Relaxed structures from a DFT study of an adlayer of Al(CH3) on Cu(111)

They can include metastable forms and reference structures, such as a clean host or a free molecule. Learned potentials proposed many of the starting structures, and made any amorphous part.

A slab (Al10C10Cu64H30), relaxed in rev-vdW-DF2 with the first 32 atoms held:
114
Lattice="10.2041 0 0 -5.102 8.837 0 0 0 25" pbc="T T F"
Cu 1.276 0.736 6
Cu 3.826 0.736 6
Cu 6.378 0.736 6
Cu 8.929 0.736 6
Cu 0 2.946 6
Cu 2.551 2.946 6
Cu 5.102 2.946 6
Cu 7.653 2.946 6
Cu -1.276 5.155 6
Cu 1.275 5.155 6
Cu 3.826 5.155 6
Cu 6.378 5.155 6
Cu -2.551 7.364 6
Cu 0 7.364 6
Cu 2.551 7.364 6
Cu 5.102 7.364 6
Cu 0 0 8.083
Cu 2.551 0 8.083
Cu 5.102 0 8.083
Cu 7.653 0 8.083
Cu -1.276 2.209 8.083
Cu 1.275 2.209 8.083
Cu 3.826 2.209 8.083
Cu 6.378 2.209 8.083
Cu -2.551 4.418 8.083
Cu 0 4.418 8.083
Cu 2.551 4.418 8.083
Cu 5.102 4.418 8.083
Cu -3.827 6.628 8.083
Cu -1.276 6.628 8.083
Cu 1.276 6.628 8.083
Cu 3.826 6.628 8.083
Cu -0.028 1.486 10.099
Cu 7.592 1.519 10.107
Cu -0.035 5.922 10.114
Cu 2.573 5.865 10.092
Cu -1.292 8.136 10.149
Cu 1.263 8.134 10.146
Cu 3.826 8.071 10.096
Cu 2.557 1.502 10.182
Cu 5.092 1.51 10.222
Cu 1.267 3.627 10.163
Cu -1.285 3.694 10.158
Cu -2.588 5.925 10.164
Cu -3.847 8.104 10.156
Cu 3.812 3.678 10.302
Cu 6.347 3.726 10.255
Cu 5.103 5.91 10.272
Cu 8.814 0.709 12.021
Cu 1.237 5.145 12.038
Cu 1.219 0.793 12.117
Cu 2.524 7.293 12.13
Cu -1.322 5.194 12.196
Cu -0.028 7.389 12.246
Cu 6.383 0.7 12.305
Cu 3.811 0.779 12.274
Cu 7.683 2.941 12.275
Cu -0.034 3.007 12.296
Cu 3.861 5.183 12.347
Cu -2.556 7.462 12.276
Cu 6.417 5.246 12.445
Cu 5.06 7.493 12.427
Cu 5.121 2.94 12.473
Cu 2.525 2.98 12.547
Al -0.267 1.252 13.978
Al 2.309 5.886 14.14
Al 2.362 0.291 14.202
Al 2.593 8.613 14.193
Al 5.15 1.109 14.338
Al -2.36 6.255 14.342
Al 6.588 3.67 14.364
H 0.15 6.409 14.372
H -0.401 4.786 14.498
Al 5.054 6.087 14.48
Al 1.166 3.435 14.686
Al 3.842 3.652 14.705
C 0.409 5.452 14.866
C 8.959 0.885 15.747
H 0.331 5.571 15.943
C 2.117 7.322 15.851
H 7.926 1.077 16.064
H -0.753 1.81 16.084
H 1.057 7.462 16.053
C 2.152 0.527 16.177
H 2.373 6.308 16.217
H 9.387 0.07 16.334
C 5.217 0.784 16.331
H -1.938 3.405 16.321
C 7.178 3.448 16.253
C -1.873 6.342 16.292
H 2.609 1.48 16.447
C 5.169 6.62 16.419
H -1.064 7.067 16.433
H 1.117 0.551 16.525
H 5.745 7.532 16.584
H 2.673 7.939 16.559
H -0.414 8.697 16.587
H 6.765 2.561 16.739
C 0.74 3.361 16.688
H -1.512 5.38 16.661
H -2.429 8.582 16.731
H 6.224 0.695 16.754
C 3.86 3.761 16.753
H 6.852 4.317 16.834
H 4.716 1.595 16.864
H -0.297 3.664 16.888
H 5.676 5.806 16.95
H -2.707 6.642 16.927
H 4.195 6.731 16.9
H 4.883 3.742 17.143
H 1.368 4.137 17.15
H 3.408 4.71 17.071
H 0.928 2.433 17.234
H 3.292 2.964 17.247

A slab (Al11C11Cu64H33), relaxed in rev-vdW-DF2 with the first 32 atoms held:
119
Lattice="10.2041 0 0 -5.102 8.837 0 0 0 25" pbc="T T F"
Cu 1.276 0.736 6
Cu 3.826 0.736 6
Cu 6.378 0.736 6
Cu 8.929 0.736 6
Cu 0 2.946 6
Cu 2.551 2.946 6
Cu 5.102 2.946 6
Cu 7.653 2.946 6
Cu -1.276 5.155 6
Cu 1.275 5.155 6
Cu 3.826 5.155 6
Cu 6.378 5.155 6
Cu -2.551 7.364 6
Cu 0 7.364 6
Cu 2.551 7.364 6
Cu 5.102 7.364 6
Cu 0 0 8.083
Cu 2.551 0 8.083
Cu 5.102 0 8.083
Cu 7.653 0 8.083
Cu -1.276 2.209 8.083
Cu 1.275 2.209 8.083
Cu 3.826 2.209 8.083
Cu 6.378 2.209 8.083
Cu -2.551 4.418 8.083
Cu 0 4.418 8.083
Cu 2.551 4.418 8.083
Cu 5.102 4.418 8.083
Cu -3.827 6.628 8.083
Cu -1.276 6.628 8.083
Cu 1.276 6.628 8.083
Cu 3.826 6.628 8.083
Cu 5.073 1.419 10.112
Cu 0.039 1.489 10.147
Cu 2.529 1.51 10.079
Cu 3.809 3.621 10.124
Cu -1.295 3.706 10.13
Cu -2.542 5.883 10.117
Cu 5.126 5.906 10.139
Cu -1.313 8.109 10.118
Cu 7.588 1.492 10.22
Cu 1.291 3.747 10.152
Cu 6.312 3.698 10.224
Cu 2.615 5.926 10.221
Cu 1.254 8.079 10.16
Cu 3.792 8.14 10.175
Cu -0.007 5.901 10.338
Cu -3.862 8.076 10.279
Cu 2.544 0.307 12.115
Cu 9.02 0.879 12.149
Cu -0.006 3.051 12.134
Cu 7.695 3.133 12.211
Cu 4.328 4.701 12.189
Cu -1.6 6.843 12.239
Cu -0.024 8.769 12.247
Cu 5.171 2.454 12.29
Cu 2.534 2.855 12.304
Cu 1.527 5.164 12.284
Cu 6.628 5.453 12.325
Cu 4.785 7.214 12.302
Cu 2.307 7.675 12.397
Cu 6.895 1.089 13.482
Cu -1.308 4.828 13.654
Al 0.338 6.773 13.73
Al -3.487 7.611 13.735
Cu 0.925 1.294 13.768
Al 3.692 1.369 13.935
Al 3.221 5.887 13.898
Al 6.248 3.784 14.086
Al 1.022 3.771 14.239
Al 3.989 8.575 14.284
Al -1.366 2.4 14.434
H -2.944 6.173 15.315
H 1.315 7.988 15.314
C 3.685 5.482 15.774
C -3.096 7.169 15.772
C 0.638 7.262 15.802
Al 0.962 0.234 15.942
H 5.206 1.284 15.921
C 4.118 1.405 15.855
H 3.774 4.404 15.94
Al -0.363 5.339 15.89
H 4.679 5.914 15.914
C 6.338 3.911 16.117
H -2.098 7.516 16.062
H 2.087 3.319 16.153
H -0.154 7.873 16.245
H 3.868 2.363 16.338
H 7.401 4.101 16.349
C 1.195 3.929 16.372
H 3.061 8.123 16.364
H 3.669 0.624 16.478
H 5.985 2.954 16.533
H 3.028 5.9 16.543
C 4.127 8.341 16.529
H 1.244 6.856 16.63
H 5.782 4.679 16.663
H -3.644 6.928 16.698
H 0.51 3.244 16.887
Al 7.986 2.086 17.04
H 1.576 4.667 17.095
H 4.503 7.469 17.084
H 9.229 0.322 17.271
H 6.02 0.234 17.473
C -1.057 5.694 17.727
C 1.592 0.695 17.779
H 1.963 1.72 17.908
H -1.18 6.778 17.865
C 6.623 0.979 17.994
H -2.009 5.221 17.996
H 2.409 0.018 18.076
H 0.782 0.549 18.51
H 5.926 1.662 18.513
H -0.31 5.361 18.464
C -1.209 2.656 18.675
H -0.262 3.202 18.655
H 7.191 0.452 18.781
H 9.16 1.726 19.244
H 8.279 3.251 19.27

A slab (Al11C11Cu64H33), relaxed in rev-vdW-DF2 with the first 32 atoms held:
119
Lattice="10.2041 0 0 -5.102 8.837 0 0 0 25" pbc="T T F"
Cu 1.276 0.736 6
Cu 3.826 0.736 6
Cu 6.378 0.736 6
Cu 8.929 0.736 6
Cu 0 2.946 6
Cu 2.551 2.946 6
Cu 5.102 2.946 6
Cu 7.653 2.946 6
Cu -1.276 5.155 6
Cu 1.275 5.155 6
Cu 3.826 5.155 6
Cu 6.378 5.155 6
Cu -2.551 7.364 6
Cu 0 7.364 6
Cu 2.551 7.364 6
Cu 5.102 7.364 6
Cu 0 0 8.083
Cu 2.551 0 8.083
Cu 5.102 0 8.083
Cu 7.653 0 8.083
Cu -1.276 2.209 8.083
Cu 1.275 2.209 8.083
Cu 3.826 2.209 8.083
Cu 6.378 2.209 8.083
Cu -2.551 4.418 8.083
Cu 0 4.418 8.083
Cu 2.551 4.418 8.083
Cu 5.102 4.418 8.083
Cu -3.827 6.628 8.083
Cu -1.276 6.628 8.083
Cu 1.276 6.628 8.083
Cu 3.826 6.628 8.083
Cu 5.079 1.395 10.099
Cu 0.051 1.485 10.149
Cu 2.531 1.49 10.113
Cu 7.589 1.498 10.148
Cu 3.796 3.601 10.12
Cu -1.251 3.72 10.065
Cu -2.537 5.87 10.135
Cu 5.118 5.938 10.145
Cu -1.309 8.097 10.144
Cu 6.272 3.718 10.171
Cu 1.308 3.752 10.163
Cu 2.602 5.928 10.237
Cu 1.265 8.077 10.185
Cu 3.792 8.135 10.159
Cu -3.841 8.083 10.346
Cu -0.001 5.906 10.422
Cu 7.682 3.163 12.021
Cu 8.939 0.88 12.09
Cu -0.023 3.079 12.106
Cu 4.203 4.768 12.137
Cu 2.573 0.366 12.225
Cu 5.093 2.504 12.218
Cu 6.524 5.497 12.328
Cu -1.697 6.878 12.29
Cu 4.71 7.264 12.337
Cu -0.035 8.731 12.273
Cu 2.51 2.837 12.403
Cu 1.58 5.156 12.359
Cu 2.234 7.634 12.495
Cu 6.787 1.149 13.503
Cu -1.483 4.843 13.674
Cu 0.83 1.301 13.771
Al 0.238 6.709 13.793
Al -3.57 7.661 13.799
Al 3.902 1.365 14.023
Al 6.309 3.707 13.983
Al 3.294 5.856 14.018
Al 8.757 2.451 14.198
Al 0.915 3.784 14.272
Al 3.784 8.634 14.266
H -3.184 6.22 15.466
H 0.778 7.996 15.466
H 3.905 4.248 15.939
Al -0.582 5.225 15.924
C 3.852 5.342 15.863
C -3.32 7.233 15.901
Al 0.67 0.26 15.952
C 4.164 1.395 16.022
H 4.87 5.713 16.038
C 0.397 7.117 16.025
H 5.249 1.278 16.193
H 2.031 3.377 16.201
H 2.76 8.033 16.169
H -2.332 7.551 16.261
H 3.848 2.371 16.423
C 1.086 3.909 16.402
C 3.746 8.459 16.414
H 3.615 0.609 16.556
H 3.218 5.704 16.684
H 1.242 6.803 16.658
H -0.363 7.561 16.685
H -3.929 7.009 16.794
H 0.462 3.181 16.933
H 8.614 0.545 16.962
H 1.399 4.691 17.114
H 4.171 7.718 17.111
H 7.212 2.26 17.534
H -2.613 4.764 17.475
C -1.571 5.08 17.63
C 1.046 0.851 17.802
H 1.971 1.422 17.942
H 0.215 1.465 18.186
H -1.586 6.037 18.175
H -1.1 4.333 18.288
H -3.999 8.795 18.449
H 4.273 4.169 18.532
C 6.961 1.943 18.561
H 7.517 1.017 18.777
Al 5.025 1.705 18.848
H 2.862 3.2 19.031
H -0.016 7.957 19.078
H -1.717 8.497 19.073
H 7.352 2.729 19.229
C 3.948 3.325 19.163
C -0.701 8.756 19.405
H 4.103 3.64 20.211
H -0.72 8.717 20.509

A slab (Al11C11Cu64H33), relaxed in rev-vdW-DF2 with the first 32 atoms held:
119
Lattice="10.2041 0 0 -5.102 8.837 0 0 0 25" pbc="T T F"
Cu 1.276 0.736 6
Cu 3.826 0.736 6
Cu 6.378 0.736 6
Cu 8.929 0.736 6
Cu 0 2.946 6
Cu 2.551 2.946 6
Cu 5.102 2.946 6
Cu 7.653 2.946 6
Cu -1.276 5.155 6
Cu 1.275 5.155 6
Cu 3.826 5.155 6
Cu 6.378 5.155 6
Cu -2.551 7.364 6
Cu 0 7.364 6
Cu 2.551 7.364 6
Cu 5.102 7.364 6
Cu 0 0 8.083
Cu 2.551 0 8.083
Cu 5.102 0 8.083
Cu 7.653 0 8.083
Cu -1.276 2.209 8.083
Cu 1.275 2.209 8.083
Cu 3.826 2.209 8.083
Cu 6.378 2.209 8.083
Cu -2.551 4.418 8.083
Cu 0 4.418 8.083
Cu 2.551 4.418 8.083
Cu 5.102 4.418 8.083
Cu -3.827 6.628 8.083
Cu -1.276 6.628 8.083
Cu 1.276 6.628 8.083
Cu 3.826 6.628 8.083
Cu 5.079 1.396 10.1
Cu 0.051 1.486 10.148
Cu 2.531 1.491 10.113
Cu 7.589 1.498 10.149
Cu 3.796 3.601 10.12
Cu -1.25 3.72 10.065
Cu -2.537 5.871 10.135
Cu 5.119 5.939 10.145
Cu -1.308 8.097 10.144
Cu 6.273 3.718 10.171
Cu 1.309 3.753 10.163
Cu 2.603 5.929 10.236
Cu 1.265 8.077 10.185
Cu 3.793 8.136 10.159
Cu -3.84 8.084 10.346
Cu -0.001 5.907 10.421
Cu 7.684 3.165 12.021
Cu 8.941 0.882 12.09
Cu -0.021 3.082 12.107
Cu 4.205 4.769 12.137
Cu 2.575 0.367 12.225
Cu 5.096 2.506 12.218
Cu 6.526 5.498 12.328
Cu -1.695 6.878 12.29
Cu 4.713 7.266 12.336
Cu -0.033 8.733 12.272
Cu 2.512 2.839 12.403
Cu 1.581 5.158 12.359
Cu 2.237 7.637 12.494
Cu 6.79 1.15 13.503
Cu -1.482 4.845 13.676
Cu 0.833 1.304 13.771
Al 0.241 6.712 13.792
Al -3.567 7.662 13.8
Al 3.904 1.367 14.023
Al 6.311 3.709 13.984
Al 3.296 5.859 14.016
Al 8.759 2.453 14.199
Al 0.916 3.787 14.272
Al 3.788 8.636 14.266
H -3.18 6.222 15.466
H 0.795 8 15.461
H 3.903 4.251 15.937
Al -0.578 5.232 15.925
C 3.853 5.345 15.861
C -3.316 7.235 15.899
Al 0.675 0.264 15.952
C 4.169 1.399 16.021
H 4.872 5.712 16.036
C 0.403 7.125 16.019
H 5.253 1.278 16.191
H 2.029 3.375 16.202
H 2.766 8.035 16.172
H -2.329 7.553 16.261
H 3.858 2.378 16.419
C 1.087 3.913 16.403
C 3.752 8.461 16.415
H 3.616 0.617 16.559
H 3.22 5.708 16.682
H 1.242 6.807 16.659
H -0.359 7.574 16.673
H -3.927 7.012 16.792
H 0.459 3.189 16.935
H 8.621 0.546 16.964
H 1.404 4.695 17.114
H 4.178 7.719 17.111
H 7.224 2.288 17.506
H -2.6 4.787 17.493
C -1.557 5.104 17.638
C 1.056 0.855 17.802
H 1.978 1.431 17.939
H 0.222 1.464 18.189
H -1.569 6.067 18.172
H -1.082 4.365 18.302
H -3.981 8.799 18.447
C 6.976 1.977 18.535
H 4.287 4.202 18.515
H 7.531 1.052 18.755
Al 5.041 1.738 18.831
H 2.877 3.231 19.014
C 3.962 3.358 19.145
H -0.005 7.99 19.051
H -1.703 8.537 19.109
H 7.368 2.766 19.198
C -0.674 8.791 19.404
H 4.117 3.672 20.194
H -0.651 8.75 20.509

A slab (Al11C11Cu64H33), relaxed in rev-vdW-DF2 with the first 32 atoms held:
119
Lattice="10.2041 0 0 -5.102 8.837 0 0 0 25" pbc="T T F"
Cu 1.276 0.736 6
Cu 3.826 0.736 6
Cu 6.378 0.736 6
Cu 8.929 0.736 6
Cu 0 2.946 6
Cu 2.551 2.946 6
Cu 5.102 2.946 6
Cu 7.653 2.946 6
Cu -1.276 5.155 6
Cu 1.275 5.155 6
Cu 3.826 5.155 6
Cu 6.378 5.155 6
Cu -2.551 7.364 6
Cu 0 7.364 6
Cu 2.551 7.364 6
Cu 5.102 7.364 6
Cu 0 0 8.083
Cu 2.551 0 8.083
Cu 5.102 0 8.083
Cu 7.653 0 8.083
Cu -1.276 2.209 8.083
Cu 1.275 2.209 8.083
Cu 3.826 2.209 8.083
Cu 6.378 2.209 8.083
Cu -2.551 4.418 8.083
Cu 0 4.418 8.083
Cu 2.551 4.418 8.083
Cu 5.102 4.418 8.083
Cu -3.827 6.628 8.083
Cu -1.276 6.628 8.083
Cu 1.276 6.628 8.083
Cu 3.826 6.628 8.083
Cu -0.007 1.455 10.139
Cu 1.269 3.702 10.15
Cu 6.375 3.678 10.138
Cu -1.304 8.114 10.11
Cu 3.818 8.097 10.137
Cu 2.504 1.502 10.165
Cu 5.079 1.455 10.205
Cu 7.623 1.477 10.156
Cu -1.251 3.703 10.164
Cu 3.802 3.687 10.188
Cu -2.549 5.865 10.162
Cu -0.025 5.922 10.184
Cu 2.561 5.91 10.173
Cu 5.107 5.878 10.185
Cu -3.83 8.117 10.195
Cu 1.278 8.122 10.16
Cu 3.601 0.721 12.182
Cu 8.878 0.737 12.155
Cu 0.045 2.817 12.17
Cu 5.095 2.985 12.184
Cu 7.727 2.973 12.159
Cu 1.265 5.206 12.175
Cu -2.53 7.299 12.166
Cu 5.079 7.354 12.201
Cu -0.026 7.529 12.168
Cu 2.518 2.955 12.345
Cu 6.415 5.141 12.27
Cu 2.499 7.426 12.265
Cu 3.811 5.184 12.373
Cu 1.173 0.61 13.572
Cu 6.566 0.73 13.708
Cu -1.417 5.299 13.713
Al 4.085 2.016 14.094
Al 6.5 3.529 14.116
Al 0.928 3.857 14.091
Al -3.785 6.72 14.147
Al 1.067 6.69 14.116
Al 3.862 8.205 14.143
Al 8.944 2.135 14.186
Al -1.379 8.085 14.198
Al -4.291 8.822 15.895
Al 5.991 1.543 15.951
Al -0.42 5.245 15.955
H 2.886 1.811 16.062
C 3.884 2.255 16.147
H 1.362 2.73 16.113
C 1.287 3.821 16.132
H 1.356 7.695 16.131
C -1.257 2.231 16.205
C 6.273 3.67 16.213
H 2.291 4.249 16.16
H 5.413 4.341 16.158
H -2.998 6.036 16.246
C 1.22 6.613 16.237
C 6.313 6.667 16.247
C 3.882 8.012 16.235
C -1.301 8.149 16.22
H 3.781 3.329 16.305
H 7.19 4.26 16.263
H 3.746 6.934 16.341
H 2.918 8.514 16.331
H 2.192 6.146 16.397
H 5.448 6.061 16.521
H -1.48 3.227 16.597
H -0.344 8.502 16.614
H 8.217 1.568 16.684
H -0.304 1.96 16.668
H -1.466 7.18 16.704
H -2.048 8.806 16.674
H 4.223 1.849 17.115
H 0.865 4.011 17.134
H -3.696 7.283 17.142
H 6.214 3.24 17.229
H 0.714 6.563 17.216
H 4.373 8.307 17.18
C 1.188 0.677 17.806
C 6.318 0.908 17.873
H 1.728 1.632 17.882
C -1.141 5.159 17.875
H -2.231 5.103 17.998
H 1.724 8.779 17.998
H 0.243 0.816 18.359
H 5.365 0.822 18.424
H 6.932 1.651 18.413
H -0.729 4.279 18.4
H -0.817 6.048 18.446
H -3.319 8.785 18.384

A slab (Al12C12Cu64H36), relaxed in rev-vdW-DF2 with the first 32 atoms held:
124
Lattice="10.2041 0 0 -5.102 8.837 0 0 0 25" pbc="T T F"
Cu 1.276 0.736 6
Cu 3.826 0.736 6
Cu 6.378 0.736 6
Cu 8.929 0.736 6
Cu 0 2.946 6
Cu 2.551 2.946 6
Cu 5.102 2.946 6
Cu 7.653 2.946 6
Cu -1.276 5.155 6
Cu 1.275 5.155 6
Cu 3.826 5.155 6
Cu 6.378 5.155 6
Cu -2.551 7.364 6
Cu 0 7.364 6
Cu 2.551 7.364 6
Cu 5.102 7.364 6
Cu 0 0 8.083
Cu 2.551 0 8.083
Cu 5.102 0 8.083
Cu 7.653 0 8.083
Cu -1.276 2.209 8.083
Cu 1.275 2.209 8.083
Cu 3.826 2.209 8.083
Cu 6.378 2.209 8.083
Cu -2.551 4.418 8.083
Cu 0 4.418 8.083
Cu 2.551 4.418 8.083
Cu 5.102 4.418 8.083
Cu -3.827 6.628 8.083
Cu -1.276 6.628 8.083
Cu 1.276 6.628 8.083
Cu 3.826 6.628 8.083
Cu -0.04 1.51 10.133
Cu 6.359 3.683 10.145
Cu 5.086 5.891 10.118
Cu -3.826 8.082 10.118
Cu 2.537 1.492 10.166
Cu 5.081 1.475 10.154
Cu 7.621 1.481 10.185
Cu -1.291 3.712 10.193
Cu 1.246 3.722 10.195
Cu 3.788 3.69 10.15
Cu -2.549 5.909 10.182
Cu -0.024 5.892 10.162
Cu 2.524 5.934 10.174
Cu -1.302 8.122 10.198
Cu 1.253 8.113 10.2
Cu 3.816 8.134 10.152
Cu 1.217 0.665 12.094
Cu 5.053 2.964 12.231
Cu 7.604 2.977 12.246
Cu 3.803 5.169 12.229
Cu 5.106 7.325 12.19
Cu -0.023 7.361 12.23
Cu 3.756 0.758 12.332
Cu 6.26 0.801 12.318
Cu 8.921 0.763 12.279
Cu -0.011 2.985 12.306
Al 6.369 5.162 12.275
Al 2.493 2.966 12.372
Cu -1.28 5.186 12.4
Cu 1.271 5.228 12.371
Cu -2.608 7.38 12.374
Al 2.613 7.426 12.379
Cu 1.169 1.713 14.214
Al 8.818 2.272 14.276
Cu -1.228 7.029 14.396
Al 4.524 8.306 14.421
Cu 7.365 0.311 14.505
Al 1.186 6.809 14.5
Al 4.875 0.415 14.582
H 3.76 4.552 14.58
H 6.428 4.969 14.622
H 5.002 3.293 14.704
Al -3.094 8.482 15.092
C 4.141 3.748 15.226
H -0.824 4.297 15.329
H 1.674 4.637 15.291
H -2.405 5.695 15.486
C 6.759 5.319 15.609
Al 2.904 2.36 15.911
C -0.873 3.361 15.914
C 1.691 5.481 16.001
H 4.533 4.207 16.149
H 0.143 3.076 16.213
H 6.82 4.427 16.248
H 2.727 5.776 16.207
Al 5.567 6.689 16.401
H 5.551 0.687 16.544
C 4.512 1.066 16.559
Al 7.991 1.647 16.751
H -1.422 3.657 16.82
H 1.336 5.013 16.941
Al 0.079 6.652 16.902
H 4.698 2.027 17.059
C -3.181 8.019 17.237
H 3.998 0.411 17.267
H 2.065 0.261 17.372
H 0.184 0.868 17.354
H -2.241 7.497 17.44
H 2.096 8.232 17.553
H 5.998 3.293 17.676
C 2.296 2.731 17.796
C 9.454 1.009 17.902
H 1.289 3.148 17.933
H -2.037 5.281 17.896
H 3.813 5.341 17.892
C 6.787 2.614 18.022
C 4.573 6.12 18.025
C 1.257 7.734 18.062
H -3.842 7.807 18.099
H 3.015 3.47 18.192
C -1.045 5.636 18.195
H 9.219 0.089 18.451
H 2.357 1.859 18.465
H -0.465 4.771 18.563
H 4.106 6.942 18.582
H -0.576 1.799 18.654
H 6.324 1.87 18.69
H 7.472 3.208 18.653
H 5.359 5.686 18.672
H 0.726 8.47 18.682
H 1.71 7 18.754
H -1.178 6.31 19.059

A slab (Al12C12Cu64H36), relaxed in rev-vdW-DF2 with the first 32 atoms held:
124
Lattice="10.2041 0 0 -5.102 8.837 0 0 0 25" pbc="T T F"
Cu 1.276 0.736 6
Cu 3.826 0.736 6
Cu 6.378 0.736 6
Cu 8.929 0.736 6
Cu 0 2.946 6
Cu 2.551 2.946 6
Cu 5.102 2.946 6
Cu 7.653 2.946 6
Cu -1.276 5.155 6
Cu 1.275 5.155 6
Cu 3.826 5.155 6
Cu 6.378 5.155 6
Cu -2.551 7.364 6
Cu 0 7.364 6
Cu 2.551 7.364 6
Cu 5.102 7.364 6
Cu 0 0 8.083
Cu 2.551 0 8.083
Cu 5.102 0 8.083
Cu 7.653 0 8.083
Cu -1.276 2.209 8.083
Cu 1.275 2.209 8.083
Cu 3.826 2.209 8.083
Cu 6.378 2.209 8.083
Cu -2.551 4.418 8.083
Cu 0 4.418 8.083
Cu 2.551 4.418 8.083
Cu 5.102 4.418 8.083
Cu -3.827 6.628 8.083
Cu -1.276 6.628 8.083
Cu 1.276 6.628 8.083
Cu 3.826 6.628 8.083
Cu 7.565 1.457 10.132
Cu 6.363 3.732 10.109
Cu 0.048 5.824 10.099
Cu -2.631 5.956 10.066
Cu -3.911 8.213 10.088
Cu 3.839 8.222 10.12
Cu 2.576 1.437 10.159
Cu 5.109 1.434 10.199
Cu -1.362 3.735 10.194
Cu 1.385 3.669 10.168
Cu 2.609 5.868 10.23
Cu -1.254 8.022 10.218
Cu 1.306 7.996 10.155
Cu -0.02 1.613 10.282
Cu 3.884 3.651 10.272
Cu 5.053 5.979 10.283
Cu -1.335 5.791 12.077
Cu -2.942 7.608 12.112
Cu 3.829 0.627 12.231
Cu 0.078 3.872 12.165
Cu 6.433 5.204 12.156
Al 6.345 0.224 12.347
Cu 8.393 2.101 12.261
Cu 5.951 2.762 12.319
Cu 1.206 6.212 12.292
Cu 3.297 7.434 12.291
Cu -0.022 0.28 12.397
Cu 1.71 2.054 12.399
Cu 3.901 4.969 12.426
Al 3.835 2.621 13.533
Cu -0.542 7.636 13.711
Cu 7.916 3.948 13.875
Cu 5.237 7.105 13.9
Al 1.909 0.15 14.048
Cu 1.917 4.024 13.969
Al -0.212 2.457 14.114
Al -2.598 6.314 14.227
Al -0.102 5.319 14.292
Al 5.475 4.701 14.398
Al 2.714 6.28 14.363
H 7.222 1.273 14.575
H 4.718 1.092 14.934
H 8.356 0.012 15.029
C 7.411 0.494 15.325
C 4.773 2.068 15.449
H 5.819 2.391 15.408
H 2.454 1.483 15.743
H -0.143 0.894 15.81
Al 0.88 8.02 15.774
Al 3.362 3.618 15.985
C 2.367 0.431 16.061
C -0.165 1.956 16.092
H 3.365 0.02 16.215
H 7.567 1.001 16.29
Al -1.543 3.667 16.302
H 6.174 4.841 16.38
C 2.458 6.624 16.398
H 3.552 6.735 16.364
Al -4.065 7.575 16.384
H 4.558 1.83 16.504
H 0.801 2.262 16.488
C 5.094 4.666 16.541
H 2.184 5.671 16.859
H 1.897 0.565 17.049
H -0.843 1.877 16.958
H 4.715 5.566 17.035
H -0.041 5.799 17.036
H 0.831 4.269 17.139
H 2.256 7.379 17.177
H 5.167 3.886 17.315
C -0.151 4.734 17.262
H -1.914 6.173 17.269
H 3.882 8.681 17.537
H 6.605 2.388 17.578
C -2.803 6.686 17.638
C 0.236 8.374 17.659
H 4.446 0.156 17.815
C 7.471 3.025 17.794
C 4.81 8.16 17.788
C 2.838 3.227 17.89
H 6.181 0.087 18.12
H 1.894 2.704 18.087
H 3.647 2.609 18.322
H -0.422 4.675 18.333
H -3.362 5.989 18.279
H -2.441 7.498 18.293
H 0.09 7.459 18.251
H 0.31 0.001 18.423
H 7.133 3.885 18.39
H 4.558 7.294 18.424
H 8.138 2.444 18.461
H 2.813 4.164 18.47
